Relaxed structures: amorphous Ga27Ge5Se68

A learned potential made each cell by melting and quenching, and DFT then relaxed it at 0 K.

A cell of the glass, with its volume free (Ga26Ge5Se66), relaxed in r2SCAN+rVV10:
97
Lattice="13.9009 0 0 0 13.9009 0 0 0 13.9009" pbc="T T T"
Se 1.787 8.995 0.06
Se 7.225 13.738 0.118
Se 10.473 13.677 0.133
Ge 5.934 5.154 0.35
Se 6.414 2.829 0.655
Se 3.671 5.676 0.724
Se 8.672 10.302 0.686
Se 12.545 0.736 0.801
Se 12.713 10.595 0.777
Ga 0.145 12.579 1.273
Se 7.519 6.474 1.478
Se 4.743 10.733 1.537
Ga 10.458 11.66 1.473
Ga 6.99 11.751 1.525
Se 10.702 4.206 1.609
Se 0.285 6.156 1.736
Se 3.036 1.859 2.087
Ga 11.758 2.212 2.6
Ga 12.07 5.898 2.67
Ga 8.473 4.735 2.829
Se 10.6 7.912 2.848
Se 7.13 2.785 2.867
Se 4.75 0.496 2.988
Ga 12.247 9.801 3.055
Ga 3.653 12.279 3.057
Se 3.126 8.566 3.364
Se 1.199 12.512 3.482
Ga 1.258 7.182 3.657
Ga 1.648 1.024 3.795
Se 11.035 11.687 3.796
Se 7.331 12.453 3.833
Se 13.697 2.576 4.068
Se 10.229 1.541 4.325
Se 4.305 5.112 4.704
Se 6.781 8.367 4.668
Se 13.621 8.842 4.813
Se 12.291 5.352 5.108
Ga 4.442 7.496 5.058
Ga 11.49 7.615 5.089
Se 8.457 5.15 5.213
Se 1.973 5.257 5.154
Ga 6.383 10.75 5.175
Se 3.934 11.348 5.345
Ga 10.351 3.831 5.571
Ga 12.221 1.451 5.738
Se 2.837 1.384 5.979
Se 6.615 0.499 6.145
Ge 4.423 13.493 6.39
Se 13.537 13.559 6.581
Se 10.217 8.578 6.948
Ga 7.653 8.274 6.959
Se 9.781 12.776 6.991
Se 3.882 7.988 7.317
Ga 2.3 6.256 7.406
Se 11.336 2.8 7.51
Se 6.746 10.458 7.592
Ga 1.099 1.229 7.816
Se 0.271 3.472 7.848
Se 6.367 2.013 7.945
Se 0.345 7.575 7.995
Se 12.817 10.454 8.095
Ga 11.848 12.607 8.08
Se 10.573 6.644 8.421
Se 2.474 4.187 8.71
Ga 8.512 11.752 8.66
Se 4.234 12.814 8.653
Se 7.064 6.968 8.875
Se 8.737 4.16 9.413
Ge 5.955 0.343 9.588
Ge 12.791 6.737 9.576
Se 1.972 0.627 9.963
Ga 8.962 7.715 10.092
Ga 11.853 10.141 10.186
Se 11.994 13.677 10.267
Se 9.447 10.112 10.378
Se 10.126 2.556 10.536
Se 7.701 13.021 10.498
Se 1.28 11.124 10.622
Se 12.982 4.792 10.797
Ga 1.5 4.965 10.888
Se 2.581 7.186 10.896
Se 5.134 1.572 11.478
Se 0.581 1.834 11.472
Se 12.587 8.25 11.512
Se 13.003 11.938 11.491
Ge 8.243 4.861 11.646
Ga 1.045 8.944 11.625
Se 4.407 10.656 11.629
Se 5.925 5.224 11.857
Se 9.474 6.782 12.208
Se 5.558 8.799 12.476
Se 8.882 2.772 12.604
Se 2.012 3.379 12.579
Ga 3.599 7.533 13.145
Se 5.065 13.819 13.095
Ga 3.079 11.032 13.604
Se 1.852 13.048 13.619

A cell of the glass, with its volume free (Ga28Ge5Se70), relaxed in r2SCAN+rVV10:
103
Lattice="14.2524 0 0 0 14.2524 0 0 0 14.2524" pbc="T T T"
Se 7.086 1.446 0.128
Se 1.263 5.303 0.071
Se 0.186 9.602 0.403
Se 8.06 8.977 0.873
Ga 5.173 0.523 1.203
Se 12.666 12.841 1.349
Se 2.153 12.815 1.389
Se 12.122 6.573 1.534
Se 8.416 4.986 1.55
Ga 1.604 0.911 1.686
Ga 10.935 4.447 1.718
Se 9.192 12.501 1.672
Se 3.625 2.29 1.941
Se 4.978 7.273 1.967
Ga 0.156 5.835 2.207
Ge 7.027 7.951 2.811
Se 10.206 1.38 2.855
Ga 11.084 11.811 2.948
Ge 0.395 12.781 2.879
Se 5.325 13.184 2.987
Se 11.256 9.488 3.082
Ga 7.622 13.427 3.075
Se 8.538 6.278 3.548
Se 0.194 0.713 3.677
Se 0.932 7.598 3.662
Se 10.936 3.372 3.852
Se 14.213 4.151 3.992
Se 4.462 9.768 4.203
Se 8.446 0.991 4.38
Se 0.622 11.095 4.452
Se 3.002 4.028 4.637
Se 6.807 9.517 4.567
Se 5.244 3.318 4.904
Se 11.634 13.017 5.081
Ge 13.998 6.215 5.152
Ga 11.541 8.943 5.325
Se 11.672 6.533 5.49
Se 9.501 12.257 5.853
Se 4.189 11.23 6.009
Se 8.011 4.04 6.172
Se 4.746 6.809 6.248
Ga 13.534 11.782 6.282
Se 9.582 10.008 6.621
Ga 3.067 5.177 6.725
Se 0.397 2.206 7.047
Ga 5.212 2.389 7.123
Se 13.126 9.557 7.091
Se 4.043 0.254 7.273
Se 7.559 6.037 7.395
Se 0.853 6.158 7.367
Se 2.753 10.06 7.45
Se 7.557 2.341 7.681
Se 11.008 0.675 8.065
Ga 4.243 8.309 8.114
Se 0.384 12.853 8.21
Ga 13.937 4.202 8.335
Se 11.579 4.578 8.292
Ga 13.368 0.638 8.406
Ga 2.38 1.767 8.415
Se 3.789 3.772 8.58
Ga 11.17 10.017 8.553
Se 6.608 8.846 8.667
Se 8.007 12.561 8.885
Ge 11.154 2.6 9.458
Se 7.316 5.236 9.539
Se 10.328 8.11 9.57
Ga 4.333 14.01 9.697
Ga 6.663 10.917 9.877
Se 11.468 11.894 9.922
Se 3.632 7.176 10.117
Ga 5.978 7.135 10.378
Se 0.788 9.501 10.371
Ga 13.826 11.556 10.365
Se 4.387 11.679 10.372
Se 2.282 0.662 10.49
Se 6.222 1.129 10.459
Se 0.347 3.69 10.589
Se 13.199 1.807 10.654
Ga 7.993 13.76 10.92
Se 9.483 2.758 11.109
Ga 11.332 8.32 11.697
Se 13.307 6.868 11.832
Se 9.884 0.595 11.913
Se 7.69 10.184 11.921
Se 14.221 12.845 12.34
Se 4.171 3.688 12.386
Se 9.975 6.35 12.465
Ga 0.745 8.537 12.601
Ga 5.409 1.691 12.679
Ga 4.977 12.052 12.729
Se 6.197 6.686 12.801
Se 11.04 10.404 12.938
Se 7.413 12.32 12.921
Se 3.907 14.1 13.4
Ga 12.096 5.623 13.523
Se 2.514 7.224 13.682
Ge 13.131 11.283 13.748
Se 0.684 1.914 13.99
Ga 8.308 6.798 14.048
Se 4.065 10.258 13.981
Ga 2.684 3.17 14.103
Se 11.742 3.323 14.06
Ga 5.676 8.6 14.25

A cell of the glass, with its volume free (Ga26Ge5Se66), relaxed in r2SCAN+rVV10:
97
Lattice="13.9007 0 0 0 13.9007 0 0 0 13.9007" pbc="T T T"
Se 4.074 11.667 0.21
Se 6.428 3.945 0.311
Ga 4.031 4.459 0.408
Se 10.482 5.543 0.457
Ga 12.671 6.478 0.541
Ga 7.909 11.963 0.753
Se 11.296 13.368 0.758
Ga 13.34 0.773 1.097
Se 4.033 6.739 1.053
Se 5.937 10.53 1.114
Ge 0.645 4.098 1.553
Se 2.671 2.94 1.666
Ga 6.087 5.857 1.92
Se 1.34 13.606 2.116
Se 12.699 2.799 2.19
Ga 9.909 6.937 2.229
Se 7.623 7.732 2.224
Se 5.386 0.669 2.294
Ga 6.717 2.661 2.427
Se 0.254 6.239 2.435
Se 1.157 9.699 2.433
Se 9.125 2.513 2.625
Ga 9.936 0.322 2.669
Se 11.2 8.879 2.743
Se 8.571 12.257 3.092
Ge 0.521 11.782 3.298
Se 12.074 11.746 3.748
Se 5.906 4.447 3.858
Ga 6.653 13.464 3.963
Se 10.699 6.014 4.591
Se 11.442 13.858 4.565
Ga 1.746 9.043 4.672
Se 3.323 1.053 4.949
Ge 10.438 8.492 4.946
Se 5.406 11.542 4.862
Se 4.066 8.494 5.032
Se 13.404 2.125 5.32
Se 8.726 5.067 5.476
Se 7.38 1.136 5.62
Se 8.191 8.741 5.608
Se 1.358 11.473 5.592
Se 0.233 7.534 5.768
Ga 3.446 12.66 5.764
Se 4.006 6.36 5.938
Se 0.767 3.889 6.214
Ga 5.246 1.146 6.56
Se 11.556 9.702 6.637
Ga 2.357 2.257 6.868
Se 13.27 0.405 7.057
Ga 9.268 10.132 7.236
Ga 6.226 11.565 7.273
Se 8.455 12.363 7.448
Se 4.512 3.202 7.598
Ge 9.355 4.879 7.783
Se 9.8 2.572 7.939
Ga 1.152 7.83 7.886
Se 4.458 13.127 7.978
Se 6.158 9.316 8.14
Se 3.269 6.566 8.222
Se 1.232 0.68 8.38
Se 11.159 6.327 8.36
Se 1.979 10.065 8.499
Se 7.44 5.822 8.869
Ga 4.044 8.828 8.982
Ga 11.292 2.278 9.731
Se 9.128 9.589 9.754
Se 11.935 13.806 9.79
Ga 5.312 2.837 9.897
Se 13.333 3.522 9.863
Se 7.101 1.364 9.97
Se 11.471 9.912 9.972
Se 0.377 7.133 10.157
Ga 8.531 7.296 10.474
Se 10.701 6.1 10.719
Se 5.439 5.036 10.777
Ga 1.5 9.187 10.796
Se 10.014 12.984 10.814
Se 6.348 11.623 10.969
Se 2.217 12.382 11.104
Se 3.279 2.136 11.225
Ga 12.195 7.999 11.195
Se 3.796 8.684 11.437
Ga 6.27 13.873 11.701
Ga 4.203 11.095 11.774
Se 3.321 4.525 11.885
Se 0.569 10.97 12.034
Se 10.595 2.729 12.133
Ge 13.052 2.91 12.103
Se 7.039 7.341 12.299
Se 0.263 0.984 12.742
Ga 10.043 0.438 12.814
Se 4.154 0.614 12.821
Se 0.193 4.806 13.144
Se 12.759 8.596 13.387
Se 9.439 10.482 13.619
Se 7.75 0.311 13.687
Ga 7.697 8.924 13.861

A cell of the glass, with its volume free (Ga28Ge5Se70), relaxed in r2SCAN+rVV10:
103
Lattice="14.2103 0 0 0 14.2103 0 0 0 14.2103" pbc="T T T"
Se 5.398 2.432 0.021
Se 12.046 4.713 0.084
Ga 4.808 8.926 0.339
Ge 13.27 12.062 0.403
Se 6.315 12.883 0.899
Se 3.045 10.765 1.107
Se 0.397 8.001 1.286
Se 10.713 0.88 1.639
Ga 2.482 6.78 1.629
Ge 5.707 0.844 1.704
Ga 13.018 1.155 1.689
Se 8.38 6.559 1.661
Se 11.653 11.168 1.846
Se 1.635 4.468 1.963
Se 0.342 13.335 2.034
Ge 5.123 11.366 2.242
Se 6.19 9.274 2.285
Se 9.152 4.463 2.594
Se 3.489 0.782 2.74
Se 5.18 4.671 3.107
Se 7.435 1.164 3.218
Ga 2.433 10.157 3.367
Ga 3.305 3.16 3.453
Ga 13.059 12.095 3.538
Se 13.835 2.423 3.61
Ga 13.873 7.994 3.609
Se 12.89 4.682 3.667
Ga 7.237 3.473 3.788
Se 11.584 7.631 3.831
Se 3.201 7.812 3.779
Se 0.302 10.266 4.429
Se 4.236 11.485 4.515
Ga 10.74 4.303 4.576
Se 1.329 6.671 4.753
Se 7.272 7.373 5.048
Ga 3.837 13.887 4.987
Se 10.175 2.08 5.072
Ga 12.409 1.356 5.349
Ga 5.622 5.676 5.386
Se 12.371 13.156 5.527
Se 2.917 2.652 5.844
Se 5.767 0.413 6.234
Se 7.097 3.816 6.165
Se 9.245 13.188 6.162
Se 1.944 0.229 6.313
Ga 11.404 7.785 6.252
Se 7.002 12.613 6.387
Se 0.872 3.777 6.717
Se 10.649 5.506 6.683
Ga 8.272 5.999 6.699
Se 3.899 6.091 6.939
Se 2.414 10.359 7.029
Se 9.785 9.262 7.18
Se 13.595 2.126 7.358
Se 0.93 12.184 7.385
Se 13.3 8.325 7.637
Se 0.103 6.278 8.205
Ge 9.597 13.721 8.525
Ga 5.336 6.846 8.648
Se 9.743 3.254 8.707
Ga 4.001 10.87 8.693
Se 8.177 1.518 8.818
Se 5.889 9.38 8.862
Se 7.585 6.168 8.958
Se 4.589 13.106 9.23
Se 11.755 0.049 9.304
Ga 10.403 8.687 9.377
Se 8.435 12.018 9.572
Se 5.032 3.187 9.66
Se 0.716 12.756 9.663
Ga 13.126 5.908 10.242
Ga 11.229 2.225 10.289
Se 10.776 6.383 10.271
Se 11.963 10.426 10.295
Se 13.425 3.455 10.676
Se 2.67 10.099 10.71
Se 4.282 6.689 10.8
Ga 2.881 12.612 10.828
Se 3.309 2.162 10.879
Ge 4.772 8.961 11.009
Se 8.657 9.036 11.092
Ga 7.718 1.703 11.285
Ga 9.834 11.208 11.32
Se 6.508 3.793 11.378
Se 0.101 7.267 11.924
Se 6.573 13.948 11.907
Ga 12.913 9.321 12.195
Se 9.884 2.118 12.359
Ga 9.811 7.33 12.401
Ga 4.565 0.884 12.527
Se 5.915 10.019 12.764
Se 12.775 13.769 12.829
Se 2.858 13.496 13.004
Ga 13.728 3.64 13.091
Se 0.37 10.741 13.2
Se 9.541 12.132 13.462
Ga 10.502 0.086 13.622
Se 8.154 6.045 13.589
Se 0.016 1.315 13.713
Se 1.893 3.778 13.866
Se 11.321 8.506 13.882
Ga 13.075 6.787 14.009
Se 3.973 6.803 14.072

A cell of the glass, with its volume free (Ga26Ge5Se66), relaxed in r2SCAN+rVV10:
97
Lattice="13.942 0 0 0 13.942 0 0 0 13.942" pbc="T T T"
Ga 5.66 11.383 0.431
Se 2.298 7.825 0.532
Se 3.246 11.845 0.617
Ge 12.12 9.341 0.712
Se 13.681 11.102 0.921
Se 2.815 4.411 1.278
Ga 1.535 2.345 1.403
Se 9.928 9.889 1.35
Se 6.35 13.569 1.36
Ga 1.771 9.996 1.461
Se 12.419 7.232 1.755
Se 6.521 9.727 1.908
Se 10.137 0.808 1.964
Ge 12.46 0.953 2.043
Se 13.344 3.089 2.141
Ga 4.077 13.189 2.445
Se 5.411 3.499 2.621
Se 8.251 6.47 2.583
Ga 10.275 7.869 2.61
Ge 2.79 7.522 2.81
Se 2.811 1.17 3.193
Se 7.535 2.665 3.302
Se 5.065 7.155 3.291
Se 2.087 5.163 3.439
Se 13.076 13.347 3.676
Se 1.926 9.433 3.8
Ge 6.509 10.87 3.986
Se 8.631 11.963 4.002
Ga 8.742 4.631 4.194
Ga 4.511 5.055 4.333
Se 4.673 12.196 4.548
Se 11.027 4.367 4.611
Ga 0.976 0.553 4.709
Ga 7.961 7.418 4.908
Se 10.185 8.426 5.032
Se 6.916 1.309 5.235
Se 6.149 8.914 5.632
Se 8.573 13.703 5.61
Se 0.616 2.638 5.761
Ga 11.241 6.387 5.837
Se 12.948 10.279 5.842
Se 7.562 5.41 6.134
Se 13.672 6.299 6.177
Se 1.79 12.78 6.221
Se 4.822 5.051 6.716
Ga 0.329 8.61 6.857
Se 2.595 9.056 7.235
Ga 13.733 11.861 7.401
Se 12.001 13.716 7.465
Ga 13.667 1.653 7.684
Se 4.52 1.646 7.883
Se 11.887 3.243 8.042
Se 2.624 4.921 7.987
Se 6.583 8.87 8.117
Ga 2.924 13.881 8.091
Se 10.468 6.324 8.204
Se 10.395 10.461 8.189
Ga 12.885 5.848 8.562
Se 4.114 11.866 8.776
Se 7.46 12.582 8.993
Ga 8.268 10.294 9.142
Se 13.524 8.179 9.232
Ga 11.082 8.472 9.154
Ga 3.03 2.827 9.329
Ga 2.288 10.306 9.265
Se 1.225 1.102 9.498
Se 3.285 6.663 9.557
Se 8.551 2.12 9.683
Se 0.28 11.521 9.656
Se 11.541 13.847 9.818
Se 6.523 4.948 9.904
Ge 10.853 2.633 10.088
Ga 9.08 13.78 10.245
Se 13.812 4.532 10.347
Se 7.471 7.28 10.576
Ga 5.564 12.468 10.612
Ga 1.364 7.528 10.934
Ga 4.512 5.317 11.297
Se 10.426 4.661 11.41
Se 2.786 9.304 11.407
Se 5.1 0.642 11.484
Ga 8.083 4.039 11.528
Se 10.572 8.223 11.536
Se 3.237 3.398 11.642
Se 8.416 9.629 11.568
Se 5.908 10.604 12.102
Se 0.207 5.957 12.208
Se 12.338 9.618 12.302
Se 11.747 2.344 12.58
Se 8.921 13.308 12.621
Se 7.523 6.437 12.836
Ga 6.742 0.581 13.1
Se 1.315 1.068 13.292
Se 5.233 6.48 13.309
Se 13.086 0.271 13.567
Se 7.708 2.813 13.614
Ga 9.748 1.455 13.651

A cell of the glass, with its volume free (Ga28Ge5Se70), relaxed in r2SCAN+rVV10:
103
Lattice="14.0859 0 0 0 14.0859 0 0 0 14.0859" pbc="T T T"
Se 1.521 12.178 0.196
Se 12.69 13.641 0.179
Se 1.4 6.095 0.549
Se 13.38 8.796 0.527
Ga 6.375 0.32 0.643
Se 11.057 1.219 0.812
Se 0.803 2.373 0.8
Ga 3.647 7.014 0.892
Se 8.269 12.864 0.921
Ga 6.383 11.322 1.264
Se 3.224 9.336 1.432
Se 7.646 7.513 1.509
Se 4.581 12.977 1.575
Se 9.773 6.602 1.845
Ge 0.953 9.199 2.238
Ge 4.053 3.008 2.314
Ga 13.361 3.323 2.465
Se 6.456 1.886 2.567
Se 12.374 5.539 2.686
Se 4.283 5.603 2.827
Se 11.695 1.744 3.038
Ga 1.839 5.747 2.986
Se 14.082 11.247 3.077
Se 6.922 10.146 3.249
Se 9.401 5.106 3.625
Ga 5.419 13.948 3.677
Se 1.042 7.722 4.061
Se 10.784 8.664 4.12
Se 0.996 3.867 4.232
Ga 12.048 10.692 4.229
Se 7.322 5.989 4.313
Se 10.487 12.546 4.294
Se 6.869 12.141 4.624
Se 2.884 11.181 4.796
Se 0.02 13.874 4.824
Ga 13.007 5.067 4.975
Se 3.663 0.849 5.079
Ga 2.113 13.171 5.825
Ga 4.945 11.11 5.891
Se 5.165 8.489 5.955
Se 8.527 2.807 6.17
Se 11.808 3.484 6.228
Ge 7.074 4.675 6.319
Ge 10.391 8.936 6.43
Ge 11.141 12.655 6.533
Se 7.159 0.895 6.585
Se 4.81 4.183 6.562
Se 13.128 6.93 6.712
Se 12.945 0.085 6.813
Se 12.291 10.492 6.779
Ga 4.97 1.805 6.964
Se 3.193 7.724 7.167
Se 8.342 9.965 7.226
Se 10.702 6.747 7.302
Se 1.57 2.656 7.36
Se 5.811 12.124 7.825
Ga 13.51 3.527 7.904
Ga 6.658 8.17 7.852
Se 2.173 9.646 7.951
Se 7.875 6.111 8.074
Se 1.675 12.906 8.229
Se 9.837 13.302 8.326
Se 13.986 5.837 8.613
Ga 3.981 13.009 8.993
Ga 1.544 1.169 9.197
Se 4.287 1.279 9.229
Ga 9.327 11.171 9.329
Se 12.951 1.775 9.584
Se 11.218 9.838 9.769
Se 8.159 2.755 9.903
Se 5.566 8.651 9.999
Se 3.469 5.043 10.117
Ga 3.315 9.732 10.072
Se 10.007 4.138 10.163
Se 5.808 4.158 10.373
Se 7.607 11.541 10.898
Se 14.012 11.202 11.077
Se 3.993 11.828 11.115
Se 1.32 4.172 11.217
Ga 4.106 7.054 11.235
Se 12.893 2.958 11.645
Se 8.468 7.396 11.649
Se 1.842 0.759 11.654
Se 2.212 8.374 11.685
Ga 10.561 8.693 11.678
Se 12.409 7.124 11.908
Ga 1.796 12.447 11.907
Se 10.157 0.281 12.075
Ga 8.21 1.649 12.083
Ga 9.441 5.211 12.245
Se 6.094 0.657 12.422
Ga 8.97 12.331 12.683
Ga 5.851 4.236 12.768
Ga 13.894 1.166 12.979
Se 5.355 6.588 13.287
Ga 0.054 10.614 13.337
Se 11.509 5.589 13.421
Ga 1.956 4.041 13.544
Se 5.912 9.945 13.499
Se 8.097 3.689 13.61
Ga 8.022 8.864 13.584
Se 10.085 10.189 13.605
Se 4.103 2.957 13.856
